Relaxed point defects in RbBa3Ir6O19 (P-3m1)

Each is one defect in a periodic cell, named by the atoms that it adds and removes. Nearby atoms may have rearranged, and its site needn't be the most stable one. Unless it was free, the lattice is the bulk crystal's, which may come from another functional.

One O vacancy (Ba18Ir36O113Rb6, net moment 0.3 μB), relaxed in r2SCAN:
173
Lattice="0.0017 -12.7113 -0.0024 11.0075 19.0655 0 -0.0059 0.0034 17.7301" pbc="T T T"
O 2.219 -5.523 1.002
O 1.401 0.819 0.988
O 5.868 0.822 1.012
O 3.628 4.724 1.004
O 5.057 7.186 0.99
O 9.54 7.161 0.992
O 7.289 11.071 1.001
O 8.706 13.526 0.998
O 10.975 17.394 0.981
Rb 3.625 -2.139 1.266
Rb 7.312 4.251 1.26
Rb 10.946 10.603 1.27
O 1.342 -3.447 2.478
O 3.637 0.524 2.469
O 2.256 2.917 2.473
O 5.009 2.914 2.469
O 7.296 6.88 2.479
O 5.92 9.268 2.501
O 8.672 9.268 2.479
O 10.965 13.24 2.486
O 9.587 15.619 2.49
Ir 1.774 -5.287 2.826
Ir 1.812 1.072 2.815
Ir 5.45 1.07 2.841
Ir 3.628 4.224 2.833
Ir 5.478 7.428 2.824
Ir 9.109 7.426 2.807
Ir 7.291 10.571 2.831
Ir 9.145 13.78 2.829
Ir 10.964 16.918 2.809
O 2.244 -7.149 3.221
O 3.625 -4.754 3.212
O 1.345 -0.803 3.182
O 5.917 -0.795 3.231
O 7.298 1.596 3.231
O 5.015 5.56 3.216
O 9.575 5.553 3.18
O 10.963 7.958 3.183
O 8.684 11.906 3.213
O 1.362 -5.044 4.746
O 2.236 1.317 4.736
O 5.9 7.663 4.749
O 8.706 7.663 4.734
O 10.966 16.447 4.736
O 5.028 1.319 4.754
O 3.63 3.74 4.75
O 7.303 10.095 4.754
O 9.556 14.023 4.753
O 3.685 -2.135 5.12
O 7.277 4.203 5.144
O 10.99 10.631 5.118
Ba 1.8 -1.06 5.765
Ba 9.154 5.301 5.789
Ba 10.98 8.47 5.787
Ba 1.859 -7.372 5.885
Ba 3.643 -4.3 5.866
Ba 5.532 -1.025 5.894
Ba 7.29 2.05 5.913
Ir 3.625 2.126 5.879
Ba 5.419 5.327 5.867
Ir 7.307 8.472 5.868
Ba 9.089 11.683 5.856
Ir 10.963 14.834 5.864
O 1.366 -3.414 6.965
O 3.614 0.492 6.971
O 2.232 2.939 6.996
O 5.025 2.959 6.98
O 7.322 6.844 6.971
O 5.898 9.29 6.972
O 8.718 9.282 6.97
O 10.961 13.203 6.962
O 9.566 15.655 6.984
O 1.338 -7.671 8.508
O 3.641 -3.716 8.48
O 2.169 -1.277 8.471
O 5.046 -1.309 8.526
O 7.276 2.678 8.534
O 5.889 5.066 8.506
O 8.799 5.09 8.492
O 10.998 8.913 8.489
O 9.558 11.401 8.479
Ir 1.845 -9.507 8.917
Ir 1.801 -3.198 8.868
Ir 5.473 -3.177 8.879
Ir 3.647 0.009 8.877
Ir 5.441 3.216 8.897
Ir 9.134 3.166 8.885
Ir 7.306 6.352 8.872
Ir 9.131 9.537 8.873
Ir 10.954 12.698 8.863
O 1.341 -5.054 9.234
O 5.086 1.306 9.217
O 5.914 7.68 9.242
O 9.552 14.002 9.248
Ba 0.089 0.058 9.305
O 2.264 1.331 9.32
O 3.644 3.726 9.306
O 8.753 7.636 9.28
O 7.295 10.099 9.267
O 10.972 16.485 9.292
O 1.419 -9.345 10.818
O 2.209 -2.949 10.765
O 5.01 -2.945 10.778
O 3.575 -0.418 10.792
O 5.808 3.41 10.816
O 8.716 3.407 10.79
O 7.334 5.839 10.769
O 9.564 9.726 10.773
O 10.958 12.168 10.755
Ba 5.598 0.964 11.657
Ba 1.964 -5.54 11.767
Ba 5.34 7.216 11.807
Ir 10.994 10.528 11.847
Ir 3.593 -2.087 11.853
Ir 7.262 4.205 11.867
Ba 7.274 10.523 11.922
Ba 9.146 13.693 11.891
Ba 9.158 7.379 12.049
Ba 0.015 -2.227 12.073
O 0.08 -4.438 12.617
O 7.202 8.365 12.648
O 3.605 -3.744 12.937
O 5.026 -1.251 12.934
O 7.248 2.549 12.936
O 0.086 -10.183 12.957
O 1.455 -7.782 12.956
O 2.238 -1.196 12.956
O 5.825 4.941 12.972
O 8.683 4.999 12.995
O 9.576 11.336 12.968
Ba 2.75 2.6 13.083
O 5.812 0.835 14.367
O 2.246 -5.554 14.48
O 1.361 0.832 14.483
O 3.592 4.69 14.462
O 4.975 7.125 14.474
O 7.286 11.12 14.506
O 8.641 13.475 14.499
O 9.538 7.13 14.59
O 10.949 17.465 14.573
Ir 3.619 -4.216 14.849
Ir 1.773 -7.41 14.89
Ir 1.818 -1.042 14.878
Ir 5.413 -1.046 14.871
Ir 7.246 2.121 14.873
Ir 5.447 5.252 14.862
Ir 9.085 5.255 14.926
Ir 10.951 8.466 14.921
Ir 9.134 11.625 14.885
O 1.427 -9.327 15.234
O 2.268 -2.889 15.18
O 4.97 -2.894 15.183
O 3.62 -0.427 15.218
O 5.825 3.385 15.226
O 8.631 3.416 15.226
O 7.263 5.778 15.217
O 9.588 9.788 15.212
O 10.954 12.141 15.198
Rb 7.248 8.447 16.416
Rb 10.984 14.823 16.474
O 2.199 -7.15 16.706
O 3.635 -4.709 16.689
O 1.396 -0.797 16.706
O 5.862 -0.781 16.685
O 7.224 1.61 16.689
O 5.006 5.511 16.686
O 10.971 7.993 16.737
O 8.723 11.881 16.714
O 9.511 5.495 16.753
Rb 3.672 2.113 17.186
Ir 3.628 -6.342 17.713
Ir 7.288 -0.007 17.721
Ir 10.965 6.34 17.723
